Relaxed structures: FrScSe2

Films of FrScSe2 with (11-20) faces were cut to different thicknesses. Each has the bulk's composition, and bare surfaces. Indices refer to the conventional cell of the ordered crystal (P63/mmc). The in-plane lattice was held at the bulk's, and all atoms relaxed.

FrScSe2 (P63/mmc), relaxed in HSE06:
{"group": "P6_3/mmc", "cell": {"a": 4.064, "c": 16.751}, "sites": [["Fr", "2c", "1/3", "2/3", 0.25], ["Sc", "2a", 0, 0, 0], ["Se", "4f", "1/3", "2/3", 0.5865]]}

The (11-20) surface of FrScSe2 (P63/mmc), 4.0 Å film, relaxed in HSE06:
16
Lattice="16.7474 0 0 0 7.0391 0 0 0 15.0041" pbc="T T F"
Fr 12.561 0.901 5.96
Fr 4.187 6.138 5.96
Se 1.526 1.728 6.376
Se 6.847 1.728 6.376
Se 9.9 5.311 6.376
Se 15.221 5.311 6.376
Sc 0 3.52 7.452
Sc 8.374 3.52 7.452
Sc 0 0 7.552
Sc 8.374 0 7.552
Se 9.9 1.792 8.628
Se 15.221 1.792 8.628
Se 1.526 5.247 8.628
Se 6.847 5.247 8.628
Fr 4.187 2.619 9.045
Fr 12.561 4.42 9.045

The (11-20) surface of FrScSe2 (P63/mmc), 4.0 Å film, relaxed in PBEsol:
16
Lattice="16.5394 0 0 0 6.9402 0 0 0 15.0041" pbc="T T F"
Fr 12.405 0.906 6.02
Fr 4.135 6.034 6.02
Se 1.534 1.698 6.387
Se 6.736 1.698 6.387
Se 9.803 5.242 6.387
Se 15.006 5.242 6.387
Sc 0 3.47 7.446
Sc 8.27 3.47 7.446
Sc 0 0 7.558
Sc 8.27 0 7.558
Se 9.803 1.772 8.617
Se 15.006 1.772 8.617
Se 1.534 5.169 8.617
Se 6.736 5.169 8.617
Fr 4.135 2.564 8.984
Fr 12.405 4.376 8.984

The (11-20) surface of FrScSe2 (P63/mmc), 4.0 Å film, relaxed in r2SCAN:
16
Lattice="16.8182 0 0 0 7.0393 0 0 0 15.0041" pbc="T T F"
Fr 12.614 0.938 5.972
Fr 4.205 6.101 5.972
Se 1.527 1.729 6.371
Se 6.882 1.729 6.371
Se 9.936 5.311 6.371
Se 15.291 5.311 6.371
Sc 0 0 7.549
Sc 8.409 0 7.549
Sc 0 3.52 7.455
Sc 8.409 3.52 7.455
Se 9.936 1.791 8.633
Se 15.291 1.791 8.633
Se 1.527 5.248 8.633
Se 6.882 5.248 8.633
Fr 4.205 2.582 9.032
Fr 12.614 4.458 9.032

The (11-20) surface of FrScSe2 (P63/mmc), 6.0 Å film, relaxed in HSE06:
24
Lattice="16.7474 0 0 0 7.0391 0 0 0 17.0082" pbc="T T F"
Fr 12.561 0.813 5.707
Fr 4.187 6.226 5.707
Se 1.305 1.401 6.395
Se 7.068 1.401 6.395
Se 9.679 5.638 6.395
Se 15.442 5.638 6.395
Sc 0 3.52 6.893
Sc 8.374 3.52 6.893
Sc 0 0 8.504
Sc 8.374 0 8.504
Se 10.02 2.2 8.504
Se 15.101 2.2 8.504
Fr 4.187 2.304 8.504
Fr 12.561 4.735 8.504
Se 1.646 4.839 8.504
Se 6.728 4.839 8.504
Sc 0 3.52 10.115
Sc 8.374 3.52 10.115
Se 1.305 1.401 10.613
Se 7.068 1.401 10.613
Se 9.679 5.638 10.613
Se 15.442 5.638 10.613
Fr 12.561 0.813 11.301
Fr 4.187 6.226 11.301

The (11-20) surface of FrScSe2 (P63/mmc), 6.0 Å film, relaxed in PBEsol:
24
Lattice="16.5394 0 0 0 6.9402 0 0 0 17.0082" pbc="T T F"
Fr 12.405 0.896 5.838
Fr 4.135 6.044 5.838
Se 1.304 1.356 6.427
Se 6.965 1.356 6.427
Se 9.574 5.585 6.427
Se 15.235 5.585 6.427
Sc 0 3.47 6.902
Sc 8.27 3.47 6.902
Sc 0 0 8.504
Sc 8.27 0 8.504
Fr 4.135 2.225 8.504
Se 9.92 2.18 8.504
Se 14.889 2.18 8.504
Fr 12.405 4.715 8.504
Se 1.65 4.76 8.504
Se 6.62 4.76 8.504
Sc 0 3.47 10.106
Sc 8.27 3.47 10.106
Se 1.304 1.356 10.581
Se 6.965 1.356 10.581
Se 9.574 5.585 10.581
Se 15.235 5.585 10.581
Fr 12.405 0.896 11.17
Fr 4.135 6.044 11.17

The (11-20) surface of FrScSe2 (P63/mmc), 6.0 Å film, relaxed in r2SCAN:
24
Lattice="16.8182 0 0 0 7.0393 0 0 0 17.0082" pbc="T T F"
Fr 12.614 0.886 5.762
Fr 4.205 6.153 5.762
Se 1.31 1.399 6.396
Se 7.099 1.399 6.396
Se 9.72 5.641 6.396
Se 15.508 5.641 6.396
Sc 0 3.52 6.891
Sc 8.409 3.52 6.891
Sc 0 0 8.504
Sc 8.409 0 8.504
Se 10.063 2.205 8.504
Se 15.165 2.205 8.504
Fr 4.205 2.26 8.504
Se 1.653 4.834 8.504
Se 6.756 4.834 8.504
Fr 12.614 4.779 8.504
Sc 0 3.52 10.117
Sc 8.409 3.52 10.117
Se 1.31 1.399 10.612
Se 7.099 1.399 10.612
Se 9.72 5.641 10.612
Se 15.508 5.641 10.612
Fr 12.614 0.886 11.247
Fr 4.205 6.153 11.247

The (11-20) surface of FrScSe2 (P63/mmc), 8.0 Å film, relaxed in HSE06:
32
Lattice="16.7474 0 0 0 7.0391 0 0 0 19.0123" pbc="T T F"
Fr 12.561 0.874 5.717
Fr 4.187 6.165 5.717
Se 1.285 1.454 6.295
Se 7.089 1.454 6.295
Se 9.659 5.585 6.295
Se 15.463 5.585 6.295
Sc 0 3.52 7.13
Sc 8.374 3.52 7.13
Sc 0 0 8.139
Sc 8.374 0 8.139
Fr 4.187 2.442 8.207
Fr 12.561 4.597 8.207
Se 9.944 2.172 8.631
Se 15.178 2.172 8.631
Se 1.57 4.867 8.631
Se 6.804 4.867 8.631
Se 1.57 1.348 10.381
Se 6.804 1.348 10.381
Se 9.944 5.691 10.381
Se 15.178 5.691 10.381
Fr 12.561 1.077 10.806
Fr 4.187 5.962 10.806
Sc 0 3.52 10.874
Sc 8.374 3.52 10.874
Sc 0 0 11.882
Sc 8.374 0 11.882
Se 9.659 2.065 12.718
Se 15.463 2.065 12.718
Se 1.285 4.974 12.718
Se 7.089 4.974 12.718
Fr 4.187 2.646 13.295
Fr 12.561 4.394 13.295

The (11-20) surface of FrScSe2 (P63/mmc), 8.0 Å film, relaxed in PBEsol:
32
Lattice="16.5394 0 0 0 6.9402 0 0 0 19.0123" pbc="T T F"
Fr 12.405 0.918 5.894
Fr 4.135 6.023 5.894
Se 1.292 1.411 6.347
Se 6.978 1.411 6.347
Se 9.562 5.529 6.347
Se 15.247 5.529 6.347
Sc 0 3.47 7.137
Sc 8.27 3.47 7.137
Sc 0 0 8.185
Sc 8.27 0 8.185
Fr 4.135 2.388 8.234
Fr 12.405 4.552 8.234
Se 9.833 2.162 8.653
Se 14.976 2.162 8.653
Se 1.564 4.778 8.653
Se 6.706 4.778 8.653
Se 1.564 1.308 10.359
Se 6.706 1.308 10.359
Se 9.833 5.633 10.359
Se 14.976 5.633 10.359
Fr 12.405 1.082 10.779
Sc 0 3.47 10.828
Sc 8.27 3.47 10.828
Fr 4.135 5.858 10.779
Sc 0 0 11.875
Sc 8.27 0 11.875
Se 9.562 2.059 12.665
Se 15.247 2.059 12.665
Se 1.292 4.881 12.665
Se 6.978 4.881 12.665
Fr 4.135 2.553 13.118
Fr 12.405 4.388 13.118

The (11-20) surface of FrScSe2 (P63/mmc), 8.0 Å film, relaxed in r2SCAN:
32
Lattice="16.8182 0 0 0 7.0393 0 0 0 19.0123" pbc="T T F"
Fr 12.614 0.917 5.782
Fr 4.205 6.123 5.782
Se 1.288 1.452 6.296
Se 7.121 1.452 6.296
Se 9.697 5.587 6.296
Se 15.53 5.587 6.296
Sc 0 3.52 7.124
Sc 8.409 3.52 7.124
Sc 0 0 8.135
Sc 8.409 0 8.135
Fr 4.205 2.428 8.215
Fr 12.614 4.611 8.215
Se 9.984 2.176 8.627
Se 15.244 2.176 8.627
Se 1.574 4.864 8.627
Se 6.835 4.864 8.627
Se 1.574 1.344 10.385
Se 6.835 1.344 10.385
Se 9.984 5.695 10.385
Se 15.244 5.695 10.385
Fr 12.614 1.091 10.797
Fr 4.205 5.948 10.797
Sc 0 3.52 10.878
Sc 8.409 3.52 10.878
Sc 0 0 11.888
Sc 8.409 0 11.888
Se 9.697 2.067 12.716
Se 15.53 2.067 12.716
Se 1.288 4.972 12.716
Se 7.121 4.972 12.716
Fr 4.205 2.603 13.23
Fr 12.614 4.436 13.23

The (11-20) surface of FrScSe2 (P63/mmc), 10.0 Å film, relaxed in HSE06:
40
Lattice="16.7474 0 0 0 7.0391 0 0 0 21.0164" pbc="T T F"
Fr 12.561 0.817 5.605
Fr 4.187 6.222 5.605
Se 1.314 1.408 6.35
Se 7.059 1.408 6.35
Se 9.688 5.631 6.35
Se 15.433 5.631 6.35
Sc 0 3.52 6.968
Sc 8.374 3.52 6.968
Fr 4.187 2.353 8.323
Fr 12.561 4.686 8.323
Sc 0 0 8.367
Sc 8.374 0 8.367
Se 9.936 2.257 8.559
Se 15.185 2.257 8.559
Se 1.562 4.782 8.559
Se 6.811 4.782 8.559
Fr 12.561 1.026 10.508
Se 1.4 1.199 10.508
Se 6.973 1.199 10.508
Sc 0 3.52 10.508
Sc 8.374 3.52 10.508
Se 9.774 5.84 10.508
Se 15.347 5.84 10.508
Fr 4.187 6.013 10.508
Se 9.936 2.257 12.457
Se 15.185 2.257 12.457
Se 1.562 4.782 12.457
Se 6.811 4.782 12.457
Sc 0 0 12.649
Sc 8.374 0 12.649
Fr 4.187 2.353 12.693
Fr 12.561 4.686 12.693
Sc 0 3.52 14.048
Sc 8.374 3.52 14.048
Se 1.314 1.408 14.666
Se 7.059 1.408 14.666
Se 9.688 5.631 14.666
Se 15.433 5.631 14.666
Fr 12.561 0.817 15.412
Fr 4.187 6.222 15.412

The (11-20) surface of FrScSe2 (P63/mmc), 10.0 Å film, relaxed in PBEsol:
40
Lattice="16.5394 0 0 0 6.9402 0 0 0 21.0164" pbc="T T F"
Fr 12.405 0.883 5.8
Fr 4.135 6.058 5.8
Se 1.32 1.369 6.411
Se 6.95 1.369 6.411
Se 9.59 5.571 6.411
Se 15.219 5.571 6.411
Sc 0 3.47 6.995
Sc 8.27 3.47 6.995
Sc 0 0 8.395
Sc 8.27 0 8.395
Fr 4.135 2.302 8.369
Fr 12.405 4.638 8.369
Se 9.83 2.234 8.588
Se 14.979 2.234 8.588
Se 1.561 4.706 8.588
Se 6.709 4.706 8.588
Fr 12.405 1.016 10.508
Se 1.4 1.171 10.508
Se 6.87 1.171 10.508
Sc 0 3.47 10.508
Sc 8.27 3.47 10.508
Se 9.67 5.77 10.508
Se 15.139 5.77 10.508
Fr 4.135 5.924 10.508
Se 9.83 2.234 12.429
Se 14.979 2.234 12.429
Se 1.561 4.706 12.429
Se 6.709 4.706 12.429
Sc 0 0 12.621
Sc 8.27 0 12.621
Fr 4.135 2.302 12.647
Fr 12.405 4.638 12.647
Sc 0 3.47 14.021
Sc 8.27 3.47 14.021
Se 1.32 1.369 14.605
Se 6.95 1.369 14.605
Se 9.59 5.571 14.605
Se 15.219 5.571 14.605
Fr 12.405 0.883 15.217
Fr 4.135 6.058 15.217

The (11-20) surface of FrScSe2 (P63/mmc), 10.0 Å film, relaxed in r2SCAN:
40
Lattice="16.8182 0 0 0 7.0393 0 0 0 21.0164" pbc="T T F"
Fr 12.614 0.894 5.691
Fr 4.205 6.145 5.691
Se 1.323 1.406 6.354
Se 7.086 1.406 6.354
Se 9.732 5.633 6.354
Se 15.495 5.633 6.354
Sc 0 3.52 6.961
Sc 8.409 3.52 6.961
Fr 4.205 2.338 8.33
Fr 12.614 4.701 8.33
Sc 0 0 8.359
Sc 8.409 0 8.359
Se 9.976 2.261 8.555
Se 15.251 2.261 8.555
Se 1.567 4.778 8.555
Se 6.842 4.778 8.555
Fr 12.614 1.027 10.508
Se 1.404 1.199 10.508
Se 7.006 1.199 10.508
Sc 0 3.52 10.508
Sc 8.409 3.52 10.508
Se 9.813 5.84 10.508
Se 15.415 5.84 10.508
Fr 4.205 6.013 10.508
Se 9.976 2.261 12.462
Se 15.251 2.261 12.462
Se 1.567 4.778 12.462
Se 6.842 4.778 12.462
Sc 0 0 12.657
Sc 8.409 0 12.657
Fr 4.205 2.338 12.687
Fr 12.614 4.701 12.687
Sc 0 3.52 14.055
Sc 8.409 3.52 14.055
Se 1.323 1.406 14.663
Se 7.086 1.406 14.663
Se 9.732 5.633 14.663
Se 15.495 5.633 14.663
Fr 12.614 0.894 15.325
Fr 4.205 6.145 15.325
